Relaxed structures: NaCuC2

A uniaxial stress strained NaCuC2 along [100]. Positive strain is tensile. The atoms and the rest of the lattice relaxed, so that the only stress is the imposed one.

NaCuC2 (P4/mmm), relaxed in rev-vdW-DF2 (VASP):
{"group": "P4/mmm", "cell": {"a": 3.72, "c": 4.943}, "sites": [["C", "2h", 0.5, 0.5, 0.1265], ["Cu", "1d", 0.5, 0.5, 0.5], ["Na", "1a", 0, 0, 0]]}

NaCuC2 (P4/mmm), relaxed in mBEEF (VASP):
{"group": "P4/mmm", "cell": {"a": 3.744, "c": 4.955}, "sites": [["C", "2h", 0.5, 0.5, 0.1256], ["Cu", "1d", 0.5, 0.5, 0.5], ["Na", "1a", 0, 0, 0]]}

NaCuC2 (P4/mmm), -1% uniaxial strain along [100], relaxed in r2SCAN (our DFT code):
{"group": "Pmmm", "cell": {"a": 3.688, "b": 3.737, "c": 4.913}, "sites": [["C", "2t", 0.5, 0.5, 0.1266], ["Cu", "1h", 0.5, 0.5, 0.5], ["Na", "1a", 0, 0, 0]]}

NaCuC2 (P4/mmm), -1% uniaxial strain along [100], relaxed in PBEsol (our DFT code):
{"group": "Pmmm", "cell": {"a": 3.68, "b": 3.73, "c": 4.905}, "sites": [["C", "2t", 0.5, 0.5, 0.1276], ["Cu", "1h", 0.5, 0.5, 0.5], ["Na", "1a", 0, 0, 0]]}

NaCuC2 (P4/mmm), -1% uniaxial strain along [100], relaxed in rev-vdW-DF2 (VASP):
{"group": "Pmmm", "cell": {"a": 3.683, "b": 3.733, "c": 4.943}, "sites": [["C", "2t", 0.5, 0.5, 0.1265], ["Cu", "1h", 0.5, 0.5, 0.5], ["Na", "1a", 0, 0, 0]]}

NaCuC2 (P4/mmm), -1% uniaxial strain along [100], relaxed in r2SCAN+D4 (our DFT code):
{"group": "Pmmm", "cell": {"a": 3.662, "b": 3.711, "c": 4.909}, "sites": [["C", "2t", 0.5, 0.5, 0.1267], ["Cu", "1h", 0.5, 0.5, 0.5], ["Na", "1a", 0, 0, 0]]}

NaCuC2 (P4/mmm), -1% uniaxial strain along [100], relaxed in mBEEF (VASP):
{"group": "Pmmm", "cell": {"a": 3.706, "b": 3.754, "c": 4.955}, "sites": [["C", "2t", 0.5, 0.5, 0.1255], ["Cu", "1h", 0.5, 0.5, 0.5], ["Na", "1a", 0, 0, 0]]}

NaCuC2 (P4/mmm), -0.5% uniaxial strain along [100], relaxed in r2SCAN (our DFT code):
{"group": "Pmmm", "cell": {"a": 3.707, "b": 3.731, "c": 4.913}, "sites": [["C", "2t", 0.5, 0.5, 0.1266], ["Cu", "1h", 0.5, 0.5, 0.5], ["Na", "1a", 0, 0, 0]]}

NaCuC2 (P4/mmm), -0.5% uniaxial strain along [100], relaxed in PBEsol (our DFT code):
{"group": "Pmmm", "cell": {"a": 3.699, "b": 3.724, "c": 4.905}, "sites": [["C", "2t", 0.5, 0.5, 0.1276], ["Cu", "1h", 0.5, 0.5, 0.5], ["Na", "1a", 0, 0, 0]]}

NaCuC2 (P4/mmm), -0.5% uniaxial strain along [100], relaxed in rev-vdW-DF2 (VASP):
{"group": "Pmmm", "cell": {"a": 3.702, "b": 3.726, "c": 4.943}, "sites": [["C", "2t", 0.5, 0.5, 0.1265], ["Cu", "1h", 0.5, 0.5, 0.5], ["Na", "1a", 0, 0, 0]]}

NaCuC2 (P4/mmm), -0.5% uniaxial strain along [100], relaxed in r2SCAN+D4 (our DFT code):
{"group": "Pmmm", "cell": {"a": 3.68, "b": 3.705, "c": 4.909}, "sites": [["C", "2t", 0.5, 0.5, 0.1267], ["Cu", "1h", 0.5, 0.5, 0.5], ["Na", "1a", 0, 0, 0]]}

NaCuC2 (P4/mmm), -0.5% uniaxial strain along [100], relaxed in mBEEF (VASP):
{"group": "Pmmm", "cell": {"a": 3.725, "b": 3.749, "c": 4.955}, "sites": [["C", "2t", 0.5, 0.5, 0.1256], ["Cu", "1h", 0.5, 0.5, 0.5], ["Na", "1a", 0, 0, 0]]}

NaCuC2 (P4/mmm), +0.5% uniaxial strain along [100], relaxed in r2SCAN (our DFT code):
{"group": "Pmmm", "cell": {"a": 3.719, "b": 3.744, "c": 4.913}, "sites": [["C", "2t", 0.5, 0.5, 0.1266], ["Cu", "1h", 0.5, 0.5, 0.5], ["Na", "1a", 0, 0, 0]]}

NaCuC2 (P4/mmm), +0.5% uniaxial strain along [100], relaxed in PBEsol (our DFT code):
{"group": "Pmmm", "cell": {"a": 3.711, "b": 3.736, "c": 4.905}, "sites": [["C", "2t", 0.5, 0.5, 0.1276], ["Cu", "1h", 0.5, 0.5, 0.5], ["Na", "1a", 0, 0, 0]]}

NaCuC2 (P4/mmm), +0.5% uniaxial strain along [100], relaxed in rev-vdW-DF2 (VASP):
{"group": "Pmmm", "cell": {"a": 3.714, "b": 3.739, "c": 4.943}, "sites": [["C", "2t", 0.5, 0.5, 0.1265], ["Cu", "1h", 0.5, 0.5, 0.5], ["Na", "1a", 0, 0, 0]]}

NaCuC2 (P4/mmm), +0.5% uniaxial strain along [100], relaxed in r2SCAN+D4 (our DFT code):
{"group": "Pmmm", "cell": {"a": 3.693, "b": 3.717, "c": 4.909}, "sites": [["C", "2t", 0.5, 0.5, 0.1267], ["Cu", "1h", 0.5, 0.5, 0.5], ["Na", "1a", 0, 0, 0]]}

NaCuC2 (P4/mmm), +0.5% uniaxial strain along [100], relaxed in mBEEF (VASP):
{"group": "Pmmm", "cell": {"a": 3.741, "b": 3.763, "c": 4.955}, "sites": [["C", "2t", 0.5, 0.5, 0.1256], ["Cu", "1h", 0.5, 0.5, 0.5], ["Na", "1a", 0, 0, 0]]}

NaCuC2 (P4/mmm), +1% uniaxial strain along [100], relaxed in r2SCAN (our DFT code):
{"group": "Pmmm", "cell": {"a": 3.714, "b": 3.763, "c": 4.913}, "sites": [["C", "2t", 0.5, 0.5, 0.1267], ["Cu", "1h", 0.5, 0.5, 0.5], ["Na", "1a", 0, 0, 0]]}

NaCuC2 (P4/mmm), +1% uniaxial strain along [100], relaxed in PBEsol (our DFT code):
{"group": "Pmmm", "cell": {"a": 3.705, "b": 3.755, "c": 4.905}, "sites": [["C", "2t", 0.5, 0.5, 0.1276], ["Cu", "1h", 0.5, 0.5, 0.5], ["Na", "1a", 0, 0, 0]]}

NaCuC2 (P4/mmm), +1% uniaxial strain along [100], relaxed in rev-vdW-DF2 (VASP):
{"group": "Pmmm", "cell": {"a": 3.709, "b": 3.758, "c": 4.943}, "sites": [["C", "2t", 0.5, 0.5, 0.1265], ["Cu", "1h", 0.5, 0.5, 0.5], ["Na", "1a", 0, 0, 0]]}

NaCuC2 (P4/mmm), +1% uniaxial strain along [100], relaxed in r2SCAN+D4 (our DFT code):
{"group": "Pmmm", "cell": {"a": 3.687, "b": 3.736, "c": 4.909}, "sites": [["C", "2t", 0.5, 0.5, 0.1267], ["Cu", "1h", 0.5, 0.5, 0.5], ["Na", "1a", 0, 0, 0]]}

NaCuC2 (P4/mmm), +1% uniaxial strain along [100], relaxed in mBEEF (VASP):
{"group": "Pmmm", "cell": {"a": 3.738, "b": 3.781, "c": 4.955}, "sites": [["C", "2t", 0.5, 0.5, 0.1256], ["Cu", "1h", 0.5, 0.5, 0.5], ["Na", "1a", 0, 0, 0]]}

NaCuC2 (P4/mmm), +1% uniaxial strain along [100], other dimensions held, relaxed in r2SCAN (our DFT code):
{"group": "Pmmm", "cell": {"a": 3.725, "b": 3.763, "c": 4.913}, "sites": [["C", "2t", 0.5, 0.5, 0.1267], ["Cu", "1h", 0.5, 0.5, 0.5], ["Na", "1a", 0, 0, 0]]}

NaCuC2 (P4/mmm), +1% uniaxial strain along [100], other dimensions held, relaxed in PBEsol (our DFT code):
{"group": "Pmmm", "cell": {"a": 3.718, "b": 3.755, "c": 4.905}, "sites": [["C", "2t", 0.5, 0.5, 0.1276], ["Cu", "1h", 0.5, 0.5, 0.5], ["Na", "1a", 0, 0, 0]]}

NaCuC2 (P4/mmm), +1% uniaxial strain along [100], other dimensions held, relaxed in rev-vdW-DF2 (VASP):
{"group": "Pmmm", "cell": {"a": 3.72, "b": 3.758, "c": 4.943}, "sites": [["C", "2t", 0.5, 0.5, 0.1265], ["Cu", "1h", 0.5, 0.5, 0.5], ["Na", "1a", 0, 0, 0]]}

NaCuC2 (P4/mmm), +1% uniaxial strain along [100], other dimensions held, relaxed in r2SCAN+D4 (our DFT code):
{"group": "Pmmm", "cell": {"a": 3.699, "b": 3.736, "c": 4.909}, "sites": [["C", "2t", 0.5, 0.5, 0.1267], ["Cu", "1h", 0.5, 0.5, 0.5], ["Na", "1a", 0, 0, 0]]}

NaCuC2 (P4/mmm), +1% uniaxial strain along [100], other dimensions held, relaxed in mBEEF (VASP):
{"group": "Pmmm", "cell": {"a": 3.744, "b": 3.781, "c": 4.955}, "sites": [["C", "2t", 0.5, 0.5, 0.1256], ["Cu", "1h", 0.5, 0.5, 0.5], ["Na", "1a", 0, 0, 0]]}
